Relaxed surfaces of BaCu2O4 (P4/mnc)

Miller indices refer to the conventional cell with roughly a = 6.2 Å, c = 5.5 Å. A slab's termination, or an adsorbate's site, needn't be the most stable one. Unless it was free, the lattice is the bulk crystal's, which may come from another functional.

A (112) slab (10 Ba, 20 Cu and 40 O atoms), relaxed in r2SCAN+U with the first 28 atoms held:
70
Lattice="9.1006 0 0 0 10.5434 0 0 0 26.6625" pbc="T T F"
Cu 2.275 2.069 11.346
Cu 6.825 2.069 11.346
Cu 2.275 7.34 11.346
Cu 6.825 7.34 11.346
O 2.275 3.811 11.869
O 6.825 9.082 11.869
Ba 0 0.105 12.495
O 5.586 2.741 12.495
O 8.065 2.741 12.495
Ba 0 5.377 12.495
O 1.036 8.012 12.495
O 3.515 8.012 12.495
O 2.275 1.671 13.121
O 6.825 6.943 13.121
Cu 2.275 3.413 13.644
Cu 6.825 3.413 13.644
Cu 2.275 8.685 13.644
Cu 6.825 8.685 13.644
O 2.275 5.155 14.167
O 6.825 10.426 14.167
Ba 4.55 1.449 14.793
O 5.586 4.085 14.793
O 8.065 4.085 14.793
Ba 4.55 6.721 14.793
O 1.036 9.357 14.793
O 3.515 9.357 14.793
O 2.275 3.015 15.419
O 6.825 8.287 15.419
Ba 0.294 3.225 7.959
Ba 8.806 8.496 7.959
O 2.524 4.734 8.132
O 6.576 10.006 8.132
O 9.083 0.536 8.196
O 0.017 5.808 8.196
O 7.208 4.051 8.975
O 1.892 9.323 8.975
Cu 7.418 0.666 9.115
Cu 1.682 5.938 9.115
Cu 1.494 0.468 9.353
Cu 7.607 5.74 9.353
O 2.01 2.286 9.568
O 7.09 7.557 9.568
Ba 4.521 4.126 9.929
Ba 4.58 9.398 9.929
O 5.868 1.221 10.027
O 3.232 6.493 10.027
O 8.278 1.596 10.372
O 0.823 6.868 10.372
O 2.419 0.317 10.926
O 6.682 5.589 10.926
Cu 2.183 4.76 15.948
Cu 6.917 10.031 15.948
Cu 6.818 4.521 16.037
Cu 2.282 9.793 16.037
O 6.941 1.24 16.471
O 2.159 6.511 16.471
Ba 0.324 2.38 16.991
Ba 8.776 7.651 16.991
O 5.596 5.029 17.285
O 3.505 10.301 17.285
O 7.97 4.589 17.476
O 1.13 9.861 17.476
O 1.992 4.368 17.715
O 7.108 9.64 17.715
Cu 6.836 0.794 18.275
Cu 6.492 3.868 18.342
Cu 2.264 6.066 18.275
Cu 2.609 9.14 18.342
O 6.758 2.319 19.159
O 2.342 7.591 19.159

A (102) slab (10 Ba, 20 Cu and 40 O atoms), relaxed in r2SCAN+U with the first 28 atoms held:
70
Lattice="6.4351 0 0 0 13.9278 0 0 0 27.5392" pbc="T T F"
O 2.341 3.354 11.59
O 2.341 10.318 11.59
Cu 0 6.026 11.925
Ba 3.218 6.026 11.925
Cu 0 12.99 11.925
O 4.094 1.734 12.26
O 4.094 8.698 12.26
O 0.876 0.381 12.82
O 0.876 7.344 12.82
Cu 3.218 3.053 13.155
Ba 0 10.017 13.155
Cu 3.218 10.017 13.155
O 5.559 5.725 13.49
O 5.559 12.689 13.49
O 2.341 4.371 14.05
O 2.341 11.335 14.05
Cu 0 0.079 14.385
Ba 3.218 0.079 14.385
Cu 0 7.043 14.385
O 4.094 2.752 14.72
O 4.094 9.715 14.72
O 0.876 1.398 15.279
O 0.876 8.362 15.279
Ba 0 4.07 15.614
Cu 3.218 4.07 15.614
Cu 3.218 11.034 15.614
O 5.559 6.742 15.949
O 5.559 13.706 15.949
O 1.097 6.265 7.999
O 5.751 4.271 8.084
Ba 6.139 8.621 8.23
O 1.031 10.947 8.465
Cu 4.391 3.3 8.575
Cu 2.463 7.103 8.839
O 2.701 3.013 9.103
O 2.141 8.94 9.127
O 4.948 10.483 9.151
Cu 0.138 5.351 9.288
O 4.615 1.681 9.384
Ba 3.065 12.128 9.584
Cu 6.29 11.546 9.69
O 3.973 7.53 9.777
O 0.787 13.118 10.298
O 0.954 6.448 10.457
Cu 3.425 2.329 10.614
Cu 3.202 8.971 10.653
O 5.671 4.737 10.819
Ba 0.207 2.094 10.929
O 5.304 11.824 11.184
O 2.087 12.2 16.355
Ba 3.424 8.002 16.61
O 2.453 5.359 16.72
Cu 6.419 1.125 16.886
Cu 0.207 7.767 16.925
O 4.172 3.648 17.082
O 4.004 10.906 17.241
O 0.755 2.566 17.762
Cu 3.073 12.478 17.85
Ba 6.283 11.896 17.955
O 1.398 8.415 18.155
Cu 3.356 4.745 18.251
O 5.359 1.156 18.412
O 5.919 7.083 18.436
O 1.73 13.54 18.388
Cu 5.681 2.993 18.7
Cu 1.174 6.796 18.964
O 4.249 13.076 19.074
Ba 2.922 1.475 19.31
O 4.315 3.831 19.541
O 2.534 5.825 19.455

A (112) slab (10 Ba, 20 Cu and 40 O atoms), relaxed in r2SCAN+U:
70
Lattice="9.1006 0 0 0 10.5434 0 0 0 27.2883" pbc="T T F"
O 7.457 5.994 8.432
Cu 8.855 4.736 8.55
Cu 7.149 7.807 8.627
O 1.25 3.866 8.812
O 5.789 9.048 8.838
O 3.323 9.692 8.842
O 3.538 4.223 9.032
Ba 4.068 1.623 9.207
Ba 4.04 7.036 9.176
O 8.09 9.212 9.248
O 7.621 3.649 9.355
Cu 6.91 5.171 10.027
Cu 6.711 9.995 10.108
Cu 2.218 4.648 10.151
O 2.069 7.863 10.281
Cu 2.444 9.604 10.406
O 2.202 0.928 10.734
O 6.377 6.754 10.716
O 5.381 0.212 11.138
O 7.824 0.231 11.298
O 0.872 5.229 11.284
Ba 9.003 2.702 11.422
O 3.36 5.319 11.377
Ba 8.939 8.117 11.611
O 6.528 4.464 11.663
O 2.027 9.472 12.195
Cu 6.536 0.812 12.427
Cu 6.464 6.133 12.421
Cu 2.114 0.678 12.535
Cu 2.07 6.013 12.455
O 2.124 2.446 12.958
O 6.532 7.804 13.153
O 5.294 1.397 13.644
O 7.759 1.397 13.644
Ba 4.325 4.037 13.554
O 0.833 6.668 13.644
O 3.293 6.668 13.644
Ba 4.325 9.3 13.735
O 6.532 5.533 14.136
O 2.124 0.347 14.331
Cu 2.114 2.115 14.753
Cu 2.07 7.324 14.834
Cu 6.536 1.981 14.861
Cu 6.464 7.204 14.867
O 2.027 3.865 15.093
O 6.528 8.872 15.625
Ba 8.939 5.22 15.677
Ba 9.003 0.091 15.866
O 3.36 8.018 15.912
O 7.824 2.562 15.99
O 0.872 8.108 16.005
O 5.381 2.582 16.15
O 2.202 1.865 16.554
O 6.377 6.583 16.572
Cu 2.444 3.733 16.882
O 2.069 5.474 17.008
Cu 2.218 8.689 17.138
Cu 6.711 3.342 17.181
Cu 6.91 8.166 17.262
O 7.621 9.688 17.934
O 8.09 4.125 18.04
Ba 4.068 1.171 18.082
Ba 4.04 6.3 18.112
O 3.538 9.113 18.256
O 3.323 3.645 18.446
O 5.789 4.289 18.451
O 1.25 9.471 18.477
Cu 7.149 5.53 18.661
Cu 8.855 8.601 18.739
O 7.457 7.343 18.856

A (101) slab (6 Ba, 12 Cu and 24 O atoms), relaxed in r2SCAN+U with the first 16 atoms held:
42
Lattice="6.4351 0 0 0 8.3519 0 0 0 28.1061" pbc="T T F"
O 5.559 2.785 12.002
O 4.094 6.961 12.002
Cu 3.218 0.132 12.469
Cu 0 4.308 12.469
O 2.341 1.656 12.936
O 0.876 5.832 12.936
O 4.094 0.306 14.053
O 5.559 4.482 14.053
Ba 0 1.829 14.52
Cu 3.218 1.829 14.52
Cu 0 6.005 14.52
Ba 3.218 6.005 14.52
O 2.341 3.353 14.987
O 0.876 7.529 14.987
O 4.094 2.002 16.104
O 5.559 6.178 16.104
O 5.683 7.76 7.642
Cu 4.219 6.887 8.166
Cu 0.011 0.821 8.362
O 2.487 6.969 8.725
O 0.994 2.224 8.929
O 4.337 5.652 9.585
O 5.45 1.113 9.896
Cu 0.007 2.556 10.421
Cu 3.266 6.92 10.364
Ba 3.166 2.721 10.467
Ba 0.119 6.831 10.541
O 2.303 0.003 10.923
O 0.891 4.09 10.888
Cu 3.143 3.518 16.597
Cu 0.072 7.706 16.59
O 0.979 0.916 16.889
O 2.109 4.958 16.909
O 4.013 3.949 18.129
O 5.661 8.131 18.145
Cu 3.098 5.577 18.308
Cu 0.159 1.313 18.447
Ba 3.263 0.683 18.525
Ba 6.321 5.111 18.638
O 1.926 6.905 18.556
O 0.892 2.653 19.204
O 4.122 6.4 19.485

A (101) slab (6 Ba, 12 Cu and 24 O atoms), relaxed in r2SCAN+U with the first 16 atoms held:
42
Lattice="6.4351 0 0 0 8.3519 0 0 0 28.1061" pbc="T T F"
O 5.559 2.785 12.002
O 4.094 6.961 12.002
Cu 3.218 0.132 12.469
Cu 0 4.308 12.469
O 2.341 1.656 12.936
O 0.876 5.832 12.936
O 4.094 0.306 14.053
O 5.559 4.482 14.053
Ba 0 1.829 14.52
Cu 3.218 1.829 14.52
Cu 0 6.005 14.52
Ba 3.218 6.005 14.52
O 2.341 3.353 14.987
O 0.876 7.529 14.987
O 4.094 2.002 16.104
O 5.559 6.178 16.104
O 5.63 7.812 7.562
Cu 4.194 6.937 8.14
Cu 6.407 0.837 8.342
O 2.471 6.967 8.73
O 0.978 2.221 8.924
O 4.37 5.708 9.551
O 5.452 1.096 9.913
Cu 0.004 2.549 10.423
Cu 3.275 6.935 10.356
Ba 3.156 2.698 10.464
Ba 0.133 6.84 10.542
O 2.304 0.009 10.923
O 0.888 4.085 10.886
Cu 3.152 3.524 16.594
Cu 0.066 7.705 16.59
O 0.96 0.923 16.892
O 2.127 4.968 16.903
O 4.023 3.961 18.125
O 5.637 8.126 18.138
Cu 3.113 5.599 18.298
Ba 3.245 0.701 18.521
Cu 0.146 1.295 18.458
O 1.921 6.916 18.516
Ba 6.346 5.094 18.622
O 0.92 2.624 19.196
O 4.157 6.404 19.469
